Relaxed surfaces of CdGeAs2 (I-42d)

Miller indices refer to the conventional cell with roughly a = 6.0 Å, c = 11.3 Å. A slab's termination, or an adsorbate's site, needn't be the most stable one. Unless it was free, the lattice is the bulk crystal's, which may come from another functional.

A (211) slab (32 As, 16 Cd and 16 Ge atoms), relaxed in r2SCAN+rVV10 with the first 26 atoms held:
64
Lattice="10.9677 0 0 0.7161 14.0258 0 0 0 24.7494" pbc="T T F"
As 0.314 5.962 10.504
As 0.672 12.975 10.504
Cd 6.472 4.73 10.681
Cd 6.83 11.743 10.681
As 7.15 0.127 10.932
As 7.508 7.14 10.932
Ge 2.606 5.913 11.329
Ge 2.964 12.926 11.329
As 3.101 1.175 11.506
As 3.459 8.188 11.506
Ge 9.35 0.083 11.977
Ge 9.708 7.095 11.977
As 10.111 2.362 12.375
As 10.469 9.375 12.375
Cd 5.484 1.265 12.625
Cd 5.842 8.278 12.625
As 6.428 3.679 13.096
As 6.786 10.692 13.096
Cd 1.618 2.448 13.273
Cd 1.976 9.461 13.273
As 2.654 4.857 13.524
As 3.012 11.87 13.524
Ge 8.72 3.63 13.921
Ge 9.078 10.643 13.921
As 9.572 5.905 14.098
As 9.93 12.918 14.098
As 4.78 8.919 7.517
As 4.989 1.571 7.805
As 1.2 2.866 7.969
As 1.22 9.785 8.022
Cd 5.882 13.025 8.117
Cd 4.768 6.474 8.244
Ge 7.028 9.305 8.301
As 8.107 11.353 8.313
As 8.122 7.202 8.535
Cd 0.329 0.683 8.728
As 8.042 3.746 8.654
Cd 10.769 7.773 8.682
Ge 6.918 1.844 9.235
Ge 3.15 2.314 9.291
Ge 3.211 9.495 9.362
As 3.995 4.608 9.819
As 4.252 11.668 9.765
Cd 10.35 3.51 9.938
Cd 10.48 10.614 9.898
Ge 5.266 11.909 14.588
Ge 4.775 4.712 14.655
As 5.235 0.2 15.028
As 5.573 7.083 15.015
Cd 0.943 5.785 15.262
Cd 1.288 12.662 15.342
Cd 7.776 0.617 15.498
Cd 8.132 7.621 15.473
As 1.645 0.967 15.558
Ge 4.065 8.803 15.82
As 1.746 8.251 15.869
Ge 0.527 10.266 16.21
As 8.874 2.915 16.282
As 9.09 9.921 16.259
Ge 0.354 2.723 16.386
As 4.596 10.895 16.665
Ge 3.752 1.124 16.85
As 4.112 3.651 16.846
As 1.79 4.371 17.353

A (101) slab (24 As, 12 Cd and 12 Ge atoms), relaxed in r2SCAN+rVV10 with the first 22 atoms held:
48
Lattice="5.9574 0 0 0 12.7179 0 0 0 30.1701" pbc="T T F"
Cd 2.979 3.568 11.795
Cd 0 9.927 11.795
As 1.32 1.63 12.453
As 4.299 7.989 12.453
Cd 0 6.05 13.111
Cd 2.979 12.409 13.111
As 4.468 4.032 13.918
As 1.489 10.391 13.918
Ge 0 2.173 14.427
Ge 2.979 8.532 14.427
As 4.637 0.234 15.085
As 1.658 6.593 15.085
Ge 2.979 4.655 15.743
Ge 0 11.014 15.743
As 1.489 2.795 16.252
As 4.468 9.154 16.252
Cd 2.979 0.778 17.059
Cd 0 7.137 17.059
As 4.299 5.198 17.717
As 1.32 11.557 17.717
Cd 0 3.26 18.375
Cd 2.979 9.618 18.375
As 5.137 11.486 7.471
Cd 5.702 8.984 8.321
Cd 2.117 3.004 8.418
As 4.465 6.63 8.406
As 1.118 0.175 8.506
Ge 0.181 4.838 9.073
Ge 3.188 11.376 9.104
As 4.545 3.005 9.74
As 1.893 9.359 9.783
Ge 3.121 7.324 10.394
Ge 5.85 1.044 10.515
As 1.489 5.606 11.024
As 4.414 11.942 11.09
As 4.468 1.222 19.146
As 1.436 7.604 19.08
Ge 2.871 5.784 19.655
Ge 0.143 12.222 19.777
As 1.566 3.823 20.43
As 4.872 10.187 20.387
Ge 3.159 1.989 21.097
Ge 0.209 8.17 21.066
As 4.096 6.653 21.664
As 1.486 0.198 21.764
Cd 5.096 3.824 21.752
Cd 2.723 10.562 21.849
As 2.158 8.06 22.699

A (102) slab (32 As, 16 Cd and 16 Ge atoms), relaxed in r2SCAN+rVV10 with the first 30 atoms held:
64
Lattice="5.9574 0 0 0 16.3773 0 0 0 28.9173" pbc="T T F"
As 4.637 1.807 11.393
Ge 0 3.855 11.393
Cd 0 7.949 11.393
As 4.299 9.996 11.393
Cd 0 12.043 11.393
Ge 0 16.138 11.393
As 4.468 5.779 11.509
As 1.489 3.858 13.321
Cd 2.979 1.687 13.437
Ge 2.979 5.782 13.437
As 1.658 7.829 13.437
Ge 2.979 9.876 13.437
Cd 2.979 13.97 13.437
As 1.32 16.018 13.437
As 1.489 11.8 13.553
As 4.468 9.879 15.365
Cd 0 3.615 15.48
As 4.299 5.662 15.48
Cd 0 7.709 15.48
Ge 0 11.803 15.48
As 4.637 13.851 15.48
Ge 0 15.898 15.48
As 4.468 1.445 15.596
As 1.489 15.901 17.408
Ge 2.979 1.448 17.524
As 1.658 3.495 17.524
Ge 2.979 5.542 17.524
Cd 2.979 9.636 17.524
As 1.32 11.684 17.524
Cd 2.979 13.731 17.524
As 4.309 2.269 6.85
As 3.967 14.292 7.048
As 4.587 6.118 7.068
As 4.288 9.968 7.303
Cd 5.519 12.317 7.718
Cd 5.416 16.374 7.69
Ge 5.508 4.011 7.774
Ge 5.626 8.089 7.938
Cd 3.093 1.847 9.229
Ge 3.024 14.214 9.244
Cd 3.021 5.933 9.278
As 1.59 8.142 9.287
Ge 2.966 10.178 9.346
As 1.631 12.188 9.331
As 1.345 3.906 9.363
As 1.476 16.125 9.419
As 4.441 14.219 11.27
As 1.462 7.46 17.647
As 4.455 5.554 19.498
As 4.323 1.397 19.554
As 4.609 9.491 19.586
Ge 5.945 11.502 19.571
As 4.568 13.538 19.631
Cd 0.042 15.747 19.64
Cd 0.115 3.456 19.689
Ge 0.046 7.465 19.673
Ge 2.647 13.59 20.979
Ge 2.529 1.291 21.143
Cd 2.437 5.306 21.227
Cd 2.541 9.362 21.199
As 1.309 11.712 21.615
As 1.609 15.561 21.85
As 0.988 7.387 21.87
As 1.331 3.034 22.068

A (001) slab with Cd2 beyond the crystal's formula (16 As, 10 Cd and 8 Ge atoms), relaxed in r2SCAN+rVV10:
34
Lattice="5.9574 0 0 0 11.9148 0 0 0 28.4254" pbc="T T F"
Cd 3.015 11.838 8.109
As 1.048 1.542 8.331
As 4.981 10.223 8.308
Ge 0.044 11.823 9.832
Cd 3.473 9.179 10.143
Cd 2.598 2.553 10.151
Ge 5.402 5.117 10.381
As 4.554 1.247 11.349
As 1.648 4.783 11.261
As 1.498 10.488 11.353
As 4.55 7.168 11.486
Cd 0.011 3.077 12.643
Ge 2.998 11.866 12.728
Ge 2.974 6.035 12.927
Cd 0.039 8.894 12.876
As 1.62 1.503 14.04
As 4.333 4.468 14.213
As 4.297 10.425 14.213
As 1.62 7.433 14.385
Cd 0.039 0.042 15.55
Ge 2.974 2.901 15.498
Ge 2.998 8.985 15.697
Cd 0.011 5.859 15.782
As 4.55 1.768 16.939
As 4.554 7.689 17.076
As 1.498 10.363 17.072
As 1.648 4.153 17.164
Ge 5.402 3.819 18.044
Cd 2.598 6.383 18.275
Cd 3.473 11.671 18.282
Ge 0.044 9.028 18.594
As 1.048 7.394 20.094
As 4.981 10.628 20.117
Cd 3.015 9.012 20.316

A (001) slab with As6Cd4 beyond the crystal's formula (18 As, 10 Cd and 6 Ge atoms), relaxed in r2SCAN+rVV10:
34
Lattice="5.9574 0 0 0 11.9148 0 0 0 28.4254" pbc="T T F"
Cd 2.903 0.016 8.107
As 0.926 1.618 8.32
As 4.868 10.308 8.279
Ge 5.882 11.898 9.818
As 5.874 5.973 9.995
Cd 2.451 2.662 10.144
Cd 3.349 9.247 10.095
As 4.416 1.309 11.336
As 1.377 10.538 11.328
As 1.38 4.738 11.41
As 4.447 7.233 11.416
Ge 2.901 11.873 12.725
Cd 5.849 2.992 12.767
Ge 2.9 5.997 12.879
Cd 5.912 8.929 12.859
As 1.585 1.473 14.122
As 4.231 4.468 14.213
As 4.206 10.425 14.213
As 1.585 7.463 14.303
Ge 2.9 2.939 15.547
Cd 5.912 0.007 15.566
Cd 5.849 5.944 15.658
Ge 2.901 8.978 15.701
As 4.447 1.703 17.009
As 1.38 4.198 17.015
As 4.416 7.627 17.089
As 1.377 10.313 17.097
Cd 2.451 6.274 18.281
Cd 3.349 11.604 18.331
As 5.874 2.963 18.43
Ge 5.882 8.953 18.607
As 0.926 7.318 20.105
As 4.868 10.542 20.146
Cd 2.903 8.92 20.318

A (001) slab with As6Cd4 beyond the crystal's formula (18 As, 10 Cd and 6 Ge atoms, net moment 2 μB), relaxed in r2SCAN+rVV10:
34
Lattice="5.9574 0 0 0 11.9148 0 0 0 28.4254" pbc="T T F"
Cd 2.919 0 8.093
As 0.942 1.608 8.308
As 4.889 10.298 8.275
Ge 5.898 11.893 9.815
Cd 2.477 2.63 10.133
As 5.667 5.703 10.059
Cd 3.37 9.246 10.094
As 4.434 1.299 11.337
As 1.4 10.542 11.323
As 1.422 4.706 11.412
As 4.443 7.24 11.453
Ge 2.919 11.873 12.73
Cd 5.848 2.999 12.765
Cd 5.927 8.941 12.847
Ge 2.888 6.019 12.887
As 1.573 1.459 14.11
As 4.215 4.468 14.213
As 4.225 10.425 14.213
As 1.573 7.477 14.316
Ge 2.888 2.917 15.538
Cd 5.927 11.91 15.578
Cd 5.848 5.937 15.66
Ge 2.919 8.978 15.695
As 4.443 1.696 16.972
As 1.422 4.23 17.014
As 4.434 7.637 17.088
As 1.4 10.309 17.103
Cd 2.477 6.306 18.293
Cd 3.37 11.605 18.331
As 5.667 3.233 18.367
Ge 5.898 8.958 18.611
As 0.942 7.328 20.117
As 4.889 10.553 20.15
Cd 2.919 8.936 20.332

A (001) slab with As6Cd4 beyond the crystal's formula (22 As, 12 Cd and 8 Ge atoms), relaxed in r2SCAN+rVV10:
42
Lattice="5.9574 0 0 0 11.9148 0 0 0 31.2344" pbc="T T F"
As 2.606 2.585 8.655
Cd 0.766 0.608 9.247
Cd 5.892 6.053 9.477
As 4.23 8.003 9.754
As 1.551 10.015 9.786
As 4.305 1.542 10.128
As 1.585 4.169 10.192
Cd 3.124 6.195 11.326
Ge 5.868 9.017 11.292
Ge 5.766 3.001 11.471
Cd 2.824 11.619 11.467
As 1.207 7.436 12.697
As 1.209 1.451 12.767
As 4.475 4.512 12.871
As 4.569 10.328 12.907
Cd 2.827 2.937 14.206
Ge 5.891 5.989 14.198
Cd 2.805 8.856 14.215
Ge 5.858 11.906 14.217
As 4.372 1.33 15.613
As 1.394 4.638 15.612
As 4.372 7.277 15.623
As 1.394 10.585 15.622
Ge 2.879 0.009 17.018
Cd 5.784 3.058 17.02
Ge 2.912 5.926 17.036
Cd 5.806 8.978 17.028
As 1.59 1.587 18.327
As 1.497 7.403 18.363
As 4.186 4.479 18.537
As 4.187 10.464 18.468
Cd 5.802 0.296 19.768
Ge 2.788 8.913 19.764
Ge 2.889 2.898 19.943
Cd 0.145 5.72 19.908
As 4.563 7.746 21.042
As 1.327 10.373 21.107
As 4.53 1.9 21.449
As 1.252 3.912 21.48
Cd 2.914 5.862 21.758
Cd 3.744 11.307 21.988
As 5.585 9.33 22.579

A (001) slab with As4 beyond the crystal's formula (24 As, 10 Cd and 10 Ge atoms), relaxed in r2SCAN+rVV10:
44
Lattice="5.9574 0 0 0 11.9148 0 0 0 31.2344" pbc="T T F"
As 4.591 0.91 7.708
As 5.858 10.746 7.852
Cd 2.205 0.031 8.43
Ge 5.466 2.452 9.364
As 4.706 4.682 9.654
As 0.916 7.945 9.791
As 5.313 9.873 10.082
As 1.416 1.58 10.444
Cd 2.984 8.775 11.187
Ge 0.115 6.076 11.273
Cd 3.343 3.193 11.44
Ge 0.238 11.712 11.601
As 1.604 4.699 12.731
As 4.631 1.246 12.813
As 4.554 7.293 12.751
As 1.813 10.464 12.906
Cd 0.131 3.005 14.142
Ge 3.093 5.971 14.199
Cd 0.154 8.872 14.186
Ge 3.161 0 14.282
As 1.78 1.528 15.583
As 4.433 4.468 15.617
As 4.539 10.425 15.617
As 1.78 7.408 15.651
Cd 0.154 0.064 17.048
Ge 3.093 2.965 17.036
Ge 3.161 8.936 16.952
Cd 0.131 5.931 17.092
As 1.813 10.387 18.329
As 4.631 7.69 18.422
As 4.554 1.643 18.483
As 1.604 4.237 18.504
Ge 0.238 9.139 19.634
Cd 3.343 5.744 19.795
Cd 2.984 0.162 20.048
Ge 0.115 2.86 19.962
As 1.416 7.356 20.791
As 5.313 10.978 21.152
As 0.916 0.992 21.444
As 4.706 4.254 21.58
Ge 5.466 6.484 21.87
Cd 2.205 8.906 22.805
As 5.858 10.105 23.382
As 4.591 8.026 23.526

A (001) slab with As2 beyond the crystal's formula (10 As, 4 Cd and 4 Ge atoms, net moment 1.4 μB), relaxed in r2SCAN+rVV10:
18
Lattice="5.9574 0 0 0 5.9574 0 0 0 25.6163" pbc="T T F"
As 5.059 2.185 7.293
As 0.898 3.773 7.293
Cd 0 0 8.519
Ge 2.979 2.979 8.566
As 1.703 1.432 9.987
As 4.254 4.525 9.987
Cd 0 2.979 11.308
Ge 2.979 0 11.452
As 4.468 1.367 12.808
As 1.489 4.591 12.808
Ge 0 0 14.164
Cd 2.979 2.979 14.308
As 1.276 1.432 15.63
As 4.682 4.525 15.63
Cd 2.979 0 17.097
Ge 0 2.979 17.051
As 3.877 2.185 18.323
As 2.08 3.773 18.323

A (001) slab (16 As, 8 Cd and 8 Ge atoms), relaxed in r2SCAN+rVV10:
32
Lattice="5.9574 0 0 0 11.9148 0 0 0 25.6163" pbc="T T F"
As 4.01 2.26 7.052
As 1.947 3.698 7.052
Ge 0 2.979 8.523
Ge 0 8.936 8.468
Cd 3.396 0.422 8.753
Cd 2.562 5.536 8.753
As 1.227 1.381 9.958
As 4.73 4.576 9.958
As 1.298 7.491 9.96
As 4.659 10.382 9.96
Cd 2.979 2.979 11.2
Cd 2.979 8.936 11.42
Ge 0.02 6.013 11.46
Ge 5.938 11.859 11.46
As 4.434 1.372 12.749
As 1.524 4.585 12.749
As 4.503 7.329 12.867
As 1.455 10.543 12.867
Ge 2.959 0.056 14.157
Cd 0 2.979 14.196
Ge 2.998 5.902 14.157
Cd 0 8.936 14.416
As 1.68 1.533 15.656
As 4.277 4.424 15.656
As 1.752 7.338 15.658
As 4.206 10.534 15.658
Cd 5.54 6.379 16.863
Cd 0.417 11.493 16.863
Ge 2.979 2.979 17.149
Ge 2.979 8.936 17.093
As 4.926 8.217 18.564
As 1.032 9.655 18.564

A (001) slab with Cd2Ge2 beyond the crystal's formula (16 As, 10 Cd and 10 Ge atoms), relaxed in r2SCAN+rVV10:
36
Lattice="8.425 0 0 0 8.425 0 0 0 25.6163" pbc="T T F"
Ge 2.108 2.351 6.84
Cd 2.118 4.956 7.455
Cd 6.328 2.534 7.827
Ge 6.181 5.318 7.769
As 4.232 6.548 8.33
As 3.94 2.04 8.555
As 0.33 2.217 8.584
As 8.307 6.159 8.599
Ge 4.231 0.037 9.929
Cd 4.32 4.29 9.974
Cd 0.049 8.417 9.989
Ge 0.104 4.194 10.062
As 6.222 0.165 11.361
As 6.521 4.154 11.446
As 2.126 4.355 11.419
As 2.28 8.332 11.39
Cd 2.252 2.123 12.804
Ge 6.351 2.147 12.811
Ge 2.207 6.354 12.807
Cd 6.347 6.396 12.813
As 8.397 1.98 14.135
As 0.183 6.417 14.17
As 4.405 2.282 14.295
As 4.157 6.264 14.251
Cd 0.105 4.199 15.591
Ge 0.03 8.421 15.555
Cd 4.239 0.044 15.682
Ge 4.296 4.299 15.688
As 1.978 0.217 17.045
As 6.304 4.588 17.048
As 6.482 8.192 17.044
As 2.36 4.3 17.253
Cd 6.785 2.201 17.784
Ge 1.139 2.355 17.838
Cd 0.779 6.397 18.168
Ge 6.604 6.408 18.78

A (001) slab with As4Cd6 beyond the crystal's formula (20 As, 14 Cd and 8 Ge atoms), relaxed in r2SCAN+rVV10:
42
Lattice="5.9574 0 0 0 11.9148 0 0 0 34.0435" pbc="T T F"
Cd 2.979 0 9.815
As 1.4 4.97 11.144
As 4.557 6.945 11.144
Cd 3.129 3.133 11.168
Cd 2.829 8.782 11.168
As 4.679 1.098 11.406
As 1.279 10.817 11.406
Cd 0.212 3.238 12.721
Ge 2.979 5.957 12.725
Cd 5.745 8.677 12.721
Ge 2.979 0 12.894
As 1.601 1.507 14.232
As 4.29 4.452 14.178
As 1.668 7.463 14.178
As 4.356 10.408 14.232
Ge 2.989 2.973 15.617
Cd 0 5.957 15.565
Ge 2.969 8.941 15.617
Cd 0 0 15.668
As 4.457 1.647 17.049
As 1.479 4.31 16.994
As 4.479 7.604 16.994
As 1.5 10.268 17.049
Ge 0.01 2.984 18.427
Cd 2.979 5.957 18.376
Ge 5.948 8.931 18.427
Cd 2.979 0 18.478
As 4.58 4.45 19.812
As 1.377 7.465 19.812
As 1.311 1.505 19.866
As 4.646 10.41 19.866
Ge 0 5.957 21.149
Ge 0 0 21.318
Cd 3.191 2.72 21.322
Cd 2.767 9.195 21.322
As 1.7 4.86 22.638
As 4.257 7.055 22.638
As 4.379 0.988 22.9
Cd 0.15 2.824 22.876
Cd 5.808 9.091 22.876
As 1.578 10.927 22.9
Cd 0 5.957 24.228

A (001) slab with CdGe3 beyond the crystal's formula (14 As, 8 Cd and 10 Ge atoms), relaxed in r2SCAN+rVV10:
32
Lattice="5.9574 0 0 0 11.9148 0 0 0 28.4254" pbc="T T F"
As 2.32 1.326 8.66
Ge 3.838 11.52 9.353
Ge 2.774 9.223 9.805
Cd 0.299 0.441 10.048
Ge 3.207 3.192 10.051
Cd 5.017 5.27 10.306
As 4.321 7.744 11.135
As 1.361 4.305 11.302
As 1.307 10.303 11.442
As 4.394 1.683 11.576
Cd 2.833 6.096 12.632
Ge 5.826 8.869 12.788
Ge 0.032 2.981 12.88
Cd 2.965 11.769 12.865
As 4.551 4.589 14.102
As 1.398 1.489 14.213
As 1.247 7.447 14.213
As 4.551 10.305 14.323
Ge 0.032 11.912 15.546
Cd 2.965 3.125 15.56
Ge 5.826 6.024 15.637
Cd 2.833 8.798 15.794
As 4.394 1.295 16.85
As 1.307 4.59 16.984
As 1.361 10.588 17.124
As 4.321 7.149 17.29
Cd 5.017 9.623 18.119
Cd 0.299 2.538 18.378
Ge 3.207 11.701 18.375
Ge 2.774 5.67 18.62
Ge 3.838 3.373 19.072
As 2.32 1.653 19.766
